Relaxed structures: P42/m La2Pd2O5(110) on C2/m Ga2O3(100)

1 cell of La2Pd2O5(110) on 3 of Ga2O3(100), with [001] along [001]; the film is strained by +3.5% and −3.4% in the plane and +0.1% along its normal. The learned potential PET-MAD placed the film on the substrate, for up to three pairs of terminations. DFT then relaxed up to 6 Å on each side of the interface, with the rest of the substrate held and the rest of the film rigid, and the same atoms of each slab alone.

The interface (48 Ga, 20 La, 122 O and 20 Pd atoms), relaxed in r2SCAN+rVV10:
210
Lattice="0 5.807 0 -9.119 0 0 0 0 60.48" pbc="T T F"
O -7.601 1.219 7.072
O -4.562 1.219 7.072
O -1.522 1.219 7.072
O -7.599 4.522 7.091
O -4.56 4.522 7.091
O -1.52 4.522 7.091
Ga -6.081 5.777 7.349
Ga -3.042 5.777 7.349
Ga -0.002 5.777 7.349
Ga -7.6 2.866 7.95
Ga -4.56 2.866 7.95
Ga -1.52 2.866 7.95
O -6.08 2.854 9.012
O -3.04 2.854 9.012
O -0.001 2.854 9.012
O -6.079 5.8 9.24
O -3.04 5.8 9.24
O 0 5.8 9.24
Ga -7.599 5.769 10.254
Ga -4.559 5.769 10.254
Ga -1.52 5.769 10.254
Ga -6.081 2.958 10.96
Ga -3.042 2.958 10.96
Ga -0.002 2.958 10.96
O -7.601 4.153 11.095
O -4.561 4.153 11.095
O -1.522 4.153 11.095
O -7.6 1.573 11.165
O -4.561 1.573 11.165
O -1.521 1.573 11.165
O -6.079 2.749 12.984
O -3.04 2.749 12.984
O 0 2.749 12.984
O -6.079 0.141 13.072
O -3.04 0.141 13.072
O 0 0.141 13.072
Ga -7.599 1.353 13.152
Ga -4.559 1.353 13.152
Ga -1.52 1.353 13.152
Ga -6.079 4.341 13.96
Ga -3.04 4.341 13.96
Ga 0 4.341 13.96
O -7.599 4.299 14.998
O -4.559 4.299 14.998
O -1.52 4.299 14.998
O -7.599 1.485 15.082
O -4.559 1.485 15.082
O -1.52 1.485 15.082
Ga -6.079 1.442 16.121
Ga -3.04 1.442 16.121
Ga 0 1.442 16.121
Ga -7.599 4.431 16.929
Ga -4.559 4.431 16.929
Ga -1.52 4.431 16.929
O -6.079 5.643 17.009
O -3.04 5.643 17.009
O 0 5.643 17.009
O -6.079 3.035 17.097
O -3.04 3.035 17.097
O 0 3.035 17.097
O -7.599 4.206 18.925
O -4.559 4.206 18.925
O -1.52 4.206 18.925
O -7.599 1.599 19.013
O -4.559 1.599 19.013
O -1.52 1.599 19.013
Ga -6.079 2.811 19.093
Ga -3.04 2.811 19.093
Ga 0 2.811 19.093
Ga -7.599 5.799 19.901
Ga -4.559 5.799 19.901
Ga -1.52 5.799 19.901
O -6.079 5.756 20.94
O -3.04 5.756 20.94
O 0 5.756 20.94
O -6.079 2.943 21.024
O -3.04 2.943 21.024
O 0 2.943 21.024
Ga -7.599 2.9 22.062
Ga -4.559 2.9 22.062
Ga -1.52 2.9 22.062
Ga -6.079 0.081 22.87
Ga -3.04 0.081 22.87
Ga 0 0.081 22.87
O -7.599 1.293 22.95
O -4.559 1.293 22.95
O -1.52 1.293 22.95
O -7.599 4.492 23.038
O -4.559 4.492 23.038
O -1.52 4.492 23.038
O -0.004 5.653 24.837
O -3.052 3.071 24.935
O -0.006 3.105 24.9
O -6.055 5.673 24.88
O -3.057 5.673 24.865
O -6.053 3.063 24.971
Ga -7.575 4.27 25.029
Ga -1.541 4.281 25.032
Ga -4.554 4.283 25.068
Ga -0.002 1.476 25.683
Ga -3.095 1.469 25.815
Ga -6.02 1.457 25.869
O -7.633 1.438 26.734
O -1.508 1.422 26.728
O -4.53 1.44 26.951
O -7.586 4.398 26.951
O -4.527 4.367 27.035
O -1.552 4.397 26.974
Ga -9.117 4.406 27.93
Ga -6.07 4.36 28.056
Ga -3.035 4.351 28.117
Ga -7.577 1.413 28.596
Ga -1.552 1.393 28.572
O -6.123 0.209 28.831
O -0.032 2.736 28.836
O -9.112 0.195 28.945
O -6.212 2.735 28.886
Ga -4.613 1.543 29.027
O -2.936 2.698 28.969
O -2.89 0.124 29.094
O -4.681 1.44 30.919
O -4.7 4.447 30.988
La -0.02 3.016 31.279
Pd -6.082 0.016 31.472
O -7.464 1.501 31.921
La -2.999 0.023 32.017
O -7.451 4.417 31.999
Pd -4.422 2.967 32.294
O -1.153 1.538 32.63
O -1.156 4.423 32.686
Pd -6.98 2.942 33.324
La -8.583 0.086 33.57
O -3.926 1.532 33.735
O -3.936 4.331 33.755
Pd -5.282 0.034 34.188
La -1.911 2.946 34.46
O -6.668 1.431 34.694
O -6.676 4.448 34.704
O -0.275 1.454 35.649
O -0.277 4.431 35.658
La -5.048 2.937 35.805
Pd -1.644 0.039 36.17
O -2.994 1.557 36.554
O -2.998 4.347 36.561
La -7.488 0.024 36.8
Pd -9.009 2.937 37.063
O -5.775 1.488 37.522
O -5.774 4.379 37.525
Pd -2.532 2.942 37.98
La -4.063 0.041 38.245
O -8.552 1.529 38.485
O -8.552 4.32 38.493
Pd -0.784 0.03 38.875
La -6.459 2.937 39.265
O -2.157 1.445 39.376
O -2.167 4.433 39.381
O -4.818 1.442 40.393
O -4.83 4.431 40.398
La -0.529 2.935 40.507
Pd -6.204 0.039 40.896
O -7.553 1.557 41.28
O -7.558 4.347 41.287
La -2.929 0.024 41.527
Pd -4.449 2.937 41.789
O -1.216 1.488 42.248
O -1.215 4.379 42.251
Pd -7.091 2.942 42.706
La -8.623 0.041 42.971
O -3.993 1.529 43.211
O -3.992 4.32 43.219
Pd -5.344 0.03 43.602
La -1.9 2.937 43.991
O -6.716 1.445 44.102
O -6.726 4.433 44.107
O -0.259 1.442 45.119
O -0.271 4.431 45.124
La -5.089 2.935 45.233
Pd -1.644 0.039 45.622
O -2.994 1.557 46.006
O -2.998 4.347 46.013
La -7.488 0.024 46.253
Pd -9.009 2.937 46.515
O -5.775 1.488 46.974
O -5.774 4.379 46.977
Pd -2.532 2.942 47.432
La -4.063 0.041 47.697
O -8.552 1.529 47.937
O -8.552 4.32 47.945
Pd -0.784 0.03 48.328
La -6.487 2.931 48.688
O -2.151 1.45 48.843
O -2.151 4.422 48.849
O -4.835 1.435 49.82
O -4.834 4.423 49.822
La -0.539 2.937 50.001
Pd -6.243 0.026 50.255
O -7.605 1.522 50.658
O -7.612 4.342 50.658
La -2.983 0.027 50.956
Pd -4.511 2.929 51.212
O -1.313 1.523 51.902
O -1.314 4.342 51.9
Pd -7.12 2.933 52.108
La -8.499 0.033 52.381
O -4.08 1.482 52.62
O -4.079 4.376 52.618
Pd -5.518 0.026 53.031
La -2.407 2.931 53.277
O -6.891 1.436 53.426
O -6.896 4.43 53.428

The strained slab of P42/m La2Pd2O5(110) alone (20 La, 50 O and 20 Pd atoms), relaxed in r2SCAN+rVV10:
90
Lattice="0 5.807 0 -9.119 0 0 0 0 35.84" pbc="T T F"
O -4.622 1.429 6.737
O -4.622 4.455 6.738
La -9.098 2.944 6.889
Pd -6.023 0.039 7.136
O -7.449 1.498 7.566
O -7.449 4.387 7.567
La -3.028 0.039 7.793
Pd -4.394 2.942 8.059
O -1.088 1.53 8.26
O -1.087 4.358 8.26
Pd -6.985 2.942 8.959
La -8.531 0.041 9.204
O -3.893 1.534 9.512
O -3.893 4.349 9.512
Pd -5.265 0.038 9.902
La -1.86 2.943 10.129
O -6.674 1.437 10.352
O -6.675 4.446 10.352
O -0.251 1.45 11.314
O -0.254 4.434 11.319
La -5.028 2.94 11.469
Pd -1.621 0.042 11.839
O -2.971 1.56 12.222
O -2.975 4.35 12.229
La -7.465 0.026 12.469
Pd -8.986 2.939 12.731
O -5.752 1.491 13.19
O -5.751 4.382 13.193
Pd -2.508 2.944 13.649
La -4.04 0.044 13.913
O -8.529 1.532 14.153
O -8.528 4.323 14.161
Pd -0.761 0.033 14.544
La -6.436 2.939 14.934
O -2.134 1.448 15.044
O -2.143 4.435 15.049
O -4.795 1.445 16.061
O -4.807 4.434 16.066
La -0.506 2.938 16.175
Pd -6.18 0.042 16.565
O -7.53 1.56 16.949
O -7.534 4.35 16.955
La -2.906 0.026 17.195
Pd -4.426 2.939 17.457
O -1.192 1.491 17.916
O -1.191 4.382 17.92
Pd -7.068 2.944 18.375
La -8.599 0.044 18.64
O -3.97 1.532 18.88
O -3.969 4.323 18.888
Pd -5.321 0.033 19.27
La -1.876 2.939 19.66
O -6.693 1.448 19.77
O -6.703 4.435 19.776
O -0.235 1.445 20.788
O -0.247 4.434 20.792
La -5.065 2.938 20.902
Pd -1.621 0.042 21.291
O -2.971 1.56 21.675
O -2.975 4.35 21.682
La -7.465 0.026 21.921
Pd -8.986 2.939 22.184
O -5.752 1.491 22.643
O -5.751 4.382 22.646
Pd -2.508 2.944 23.101
La -4.04 0.044 23.366
O -8.529 1.532 23.606
O -8.528 4.323 23.614
Pd -0.761 0.033 23.997
La -6.464 2.934 24.357
O -2.128 1.453 24.512
O -2.128 4.425 24.517
O -4.811 1.438 25.489
O -4.811 4.426 25.491
La -0.515 2.94 25.669
Pd -6.219 0.028 25.923
O -7.582 1.525 26.326
O -7.588 4.345 26.326
La -2.959 0.029 26.624
Pd -4.487 2.932 26.881
O -1.29 1.526 27.57
O -1.29 4.344 27.569
Pd -7.097 2.936 27.776
La -8.476 0.035 28.049
O -4.057 1.485 28.289
O -4.056 4.379 28.287
Pd -5.494 0.029 28.699
La -2.384 2.934 28.946
O -6.867 1.439 29.094
O -6.873 4.433 29.097

The interface (48 Ga, 20 La, 122 O and 20 Pd atoms), relaxed in r2SCAN+rVV10:
210
Lattice="0 5.807 0 -9.119 0 0 0 0 61.44" pbc="T T F"
O -7.601 1.219 6.702
O -4.562 1.219 6.702
O -1.522 1.219 6.702
O -7.599 4.522 6.72
O -4.56 4.522 6.72
O -1.52 4.522 6.72
Ga -6.081 5.777 6.979
Ga -3.042 5.777 6.979
Ga -0.002 5.777 6.979
Ga -7.6 2.866 7.58
Ga -4.56 2.866 7.58
Ga -1.52 2.866 7.58
O -6.08 2.854 8.642
O -3.04 2.854 8.642
O -0.001 2.854 8.642
O -6.079 5.8 8.87
O -3.04 5.8 8.87
O 0 5.8 8.87
Ga -7.599 5.769 9.884
Ga -4.559 5.769 9.884
Ga -1.52 5.769 9.884
Ga -6.081 2.958 10.59
Ga -3.042 2.958 10.59
Ga -0.002 2.958 10.59
O -7.601 4.153 10.725
O -4.561 4.153 10.725
O -1.522 4.153 10.725
O -7.6 1.573 10.795
O -4.561 1.573 10.795
O -1.521 1.573 10.795
O -6.079 2.749 12.614
O -3.04 2.749 12.614
O 0 2.749 12.614
O -6.079 0.141 12.702
O -3.04 0.141 12.702
O 0 0.141 12.702
Ga -7.599 1.353 12.782
Ga -4.559 1.353 12.782
Ga -1.52 1.353 12.782
Ga -6.079 4.341 13.589
Ga -3.04 4.341 13.589
Ga 0 4.341 13.589
O -7.599 4.299 14.628
O -4.559 4.299 14.628
O -1.52 4.299 14.628
O -7.599 1.485 14.712
O -4.559 1.485 14.712
O -1.52 1.485 14.712
Ga -6.079 1.442 15.751
Ga -3.04 1.442 15.751
Ga 0 1.442 15.751
Ga -7.599 4.431 16.559
Ga -4.559 4.431 16.559
Ga -1.52 4.431 16.559
O -6.079 5.643 16.638
O -3.04 5.643 16.638
O 0 5.643 16.638
O -6.079 3.035 16.727
O -3.04 3.035 16.727
O 0 3.035 16.727
O -7.599 1.599 18.643
O -4.559 1.599 18.643
O -1.52 1.599 18.643
O -7.599 4.206 18.555
O -4.559 4.206 18.555
O -1.52 4.206 18.555
Ga -6.079 2.811 18.723
Ga -3.04 2.811 18.723
Ga 0 2.811 18.723
Ga -7.599 5.799 19.531
Ga -4.559 5.799 19.531
Ga -1.52 5.799 19.531
O -6.079 5.756 20.57
O -3.04 5.756 20.57
O 0 5.756 20.57
O -6.079 2.943 20.653
O -3.04 2.943 20.653
O 0 2.943 20.653
Ga -7.599 2.9 21.692
Ga -4.559 2.9 21.692
Ga -1.52 2.9 21.692
Ga -6.079 0.081 22.5
Ga -3.04 0.081 22.5
Ga 0 0.081 22.5
O -7.599 1.293 22.58
O -4.559 1.293 22.58
O -1.52 1.293 22.58
O -7.599 4.492 22.668
O -4.559 4.492 22.668
O -1.52 4.492 22.668
O -9.114 5.665 24.5
O -6.078 5.668 24.5
O -3.046 5.662 24.493
O -9.113 3.081 24.592
O -6.076 3.062 24.575
O -3.049 3.076 24.568
Ga -7.584 4.274 24.669
Ga -4.568 4.275 24.684
Ga -1.526 4.273 24.659
Ga -9.113 1.461 25.435
Ga -3.044 1.462 25.415
Ga -6.085 1.459 25.456
O -1.527 1.435 26.446
O -7.606 1.433 26.487
O -4.55 1.43 26.465
O -7.552 4.382 26.619
O -4.58 4.377 26.646
O -1.544 4.384 26.598
Ga -9.105 4.364 27.569
Ga -3.055 4.367 27.668
Ga -6.075 4.366 27.754
Ga -1.527 1.458 28.342
Ga -7.602 1.454 28.407
Ga -4.558 1.455 28.362
O -6.073 0.205 28.628
O -3.017 0.176 28.631
O -0.032 0.16 28.571
O -6.074 2.71 28.609
O -3.02 2.739 28.609
O -0.031 2.755 28.555
La -0.974 4.389 30.805
O -8.329 0.006 31.481
O -8.329 2.968 31.482
Pd -0.525 1.486 31.985
O -1.882 0.012 32.386
O -1.883 2.958 32.388
La -6.489 1.487 32.672
Pd -8.002 4.391 32.936
O -4.846 0.108 33.339
O -4.845 2.862 33.342
Pd -1.524 4.39 33.839
La -3.15 1.484 33.988
O -7.578 2.979 34.338
O -7.578 5.803 34.338
Pd -8.947 1.487 34.709
La -5.424 4.389 34.942
O -1.198 0.079 35.209
O -1.2 2.895 35.21
O -3.875 0.087 36.221
O -3.879 2.886 36.227
La -8.645 4.391 36.343
Pd -5.269 1.483 36.713
O -6.622 2.982 37.104
O -6.619 5.772 37.097
La -1.994 1.498 37.343
Pd -3.514 4.393 37.606
O -0.281 0.034 38.065
O -0.28 2.95 38.068
Pd -6.156 4.388 38.523
La -7.688 1.481 38.788
O -3.057 3.009 39.036
O -3.058 5.8 39.028
Pd -4.409 1.492 39.419
La -0.965 4.392 39.808
O -5.782 0.077 39.919
O -5.791 2.896 39.924
O -8.443 0.08 40.936
O -8.455 2.898 40.941
La -4.154 4.394 41.05
Pd -0.709 1.483 41.439
O -2.063 2.982 41.83
O -2.059 5.772 41.823
La -6.553 1.498 42.07
Pd -8.074 4.393 42.332
O -4.84 0.034 42.791
O -4.839 2.95 42.794
Pd -1.597 4.388 43.249
La -3.128 1.481 43.514
O -7.617 3.009 43.762
O -7.617 5.8 43.754
Pd -8.968 1.492 44.145
La -5.524 4.392 44.535
O -1.222 0.077 44.645
O -1.232 2.896 44.65
O -3.883 0.08 45.662
O -3.895 2.898 45.667
La -8.713 4.394 45.776
Pd -5.269 1.483 46.166
O -6.619 5.772 46.55
O -6.622 2.982 46.556
La -1.994 1.498 46.796
Pd -3.514 4.393 47.058
O -0.281 0.034 47.517
O -0.28 2.95 47.52
Pd -6.156 4.388 47.976
La -7.688 1.481 48.24
O -3.057 3.009 48.489
O -3.058 5.8 48.48
Pd -4.409 1.492 48.871
La -1.025 4.397 49.237
O -5.792 0.081 49.359
O -5.791 2.897 49.365
O -8.458 0.085 50.358
O -8.457 2.909 50.358
La -4.241 4.396 50.638
Pd -0.709 1.497 50.859
O -2.07 2.994 51.249
O -2.066 5.803 51.248
La -6.496 1.498 51.557
Pd -8.112 4.401 51.711
O -4.827 0.114 52.251
O -4.829 2.88 52.254
Pd -1.639 4.399 52.657
La -3.185 1.494 52.898
O -7.778 0.022 53.18
O -7.777 2.972 53.177
Pd -0.006 1.497 53.626
O -1.301 -0.001 54.134
O -1.301 2.993 54.134
La -8.669 4.397 54.7

The strained slab of P42/m La2Pd2O5(110) alone (20 La, 50 O and 20 Pd atoms), relaxed in r2SCAN+rVV10:
90
Lattice="0 5.807 0 -9.119 0 0 0 0 38.4" pbc="T T F"
La -0.953 4.39 7.274
O -8.33 2.975 7.865
O -8.33 5.805 7.865
Pd -0.511 1.487 8.39
O -1.872 0.012 8.783
O -1.872 2.961 8.784
La -6.477 1.486 9.107
Pd -7.986 4.39 9.338
O -4.836 0.106 9.745
O -4.835 2.864 9.747
Pd -1.517 4.39 10.253
La -3.155 1.484 10.429
O -7.569 2.986 10.743
O -7.569 5.796 10.742
Pd -8.936 1.487 11.111
La -5.41 4.389 11.38
O -1.183 0.078 11.611
O -1.185 2.896 11.612
O -3.858 0.088 12.618
O -3.861 2.883 12.623
La -8.626 4.391 12.775
Pd -5.255 1.483 13.122
O -6.608 2.981 13.513
O -6.604 5.771 13.506
La -1.98 1.498 13.753
Pd -3.5 4.392 14.015
O -0.266 0.034 14.474
O -0.266 2.949 14.477
Pd -6.142 4.387 14.932
La -7.673 1.481 15.197
O -3.043 3.009 15.445
O -3.044 5.799 15.437
Pd -4.395 1.491 15.828
La -0.951 4.392 16.218
O -5.767 0.076 16.328
O -5.777 2.896 16.333
O -8.428 0.08 17.345
O -8.441 2.897 17.35
La -4.139 4.393 17.459
Pd -0.695 1.483 17.849
O -2.049 2.981 18.239
O -2.045 5.771 18.233
La -6.539 1.498 18.479
Pd -8.06 4.392 18.741
O -4.826 0.034 19.2
O -4.825 2.949 19.204
Pd -1.583 4.387 19.659
La -3.114 1.481 19.923
O -7.603 3.009 20.172
O -7.603 5.799 20.163
Pd -8.954 1.491 20.554
La -5.51 4.392 20.944
O -1.208 0.076 21.054
O -1.218 2.896 21.06
O -3.869 0.08 22.072
O -3.881 2.897 22.076
La -8.699 4.393 22.186
Pd -5.255 1.483 22.575
O -6.608 2.981 22.965
O -6.604 5.771 22.959
La -1.98 1.498 23.205
Pd -3.5 4.392 23.468
O -0.266 0.034 23.927
O -0.266 2.949 23.93
Pd -6.142 4.387 24.385
La -7.673 1.481 24.65
O -3.043 3.009 24.898
O -3.044 5.799 24.89
Pd -4.395 1.491 25.28
La -1.011 4.397 25.646
O -5.778 0.081 25.768
O -5.777 2.897 25.775
O -8.444 0.084 26.768
O -8.443 2.909 26.768
La -4.227 4.395 27.047
Pd -0.695 1.497 27.269
O -2.056 2.994 27.658
O -2.052 5.803 27.657
La -6.482 1.497 27.966
Pd -8.098 4.4 28.12
O -4.813 0.113 28.66
O -4.815 2.88 28.663
Pd -1.625 4.399 29.066
La -3.171 1.494 29.307
O -7.763 0.021 29.589
O -7.763 2.972 29.586
Pd -9.111 1.497 30.035
O -1.287 2.993 30.543
O -1.287 5.806 30.544
La -8.655 4.397 31.11
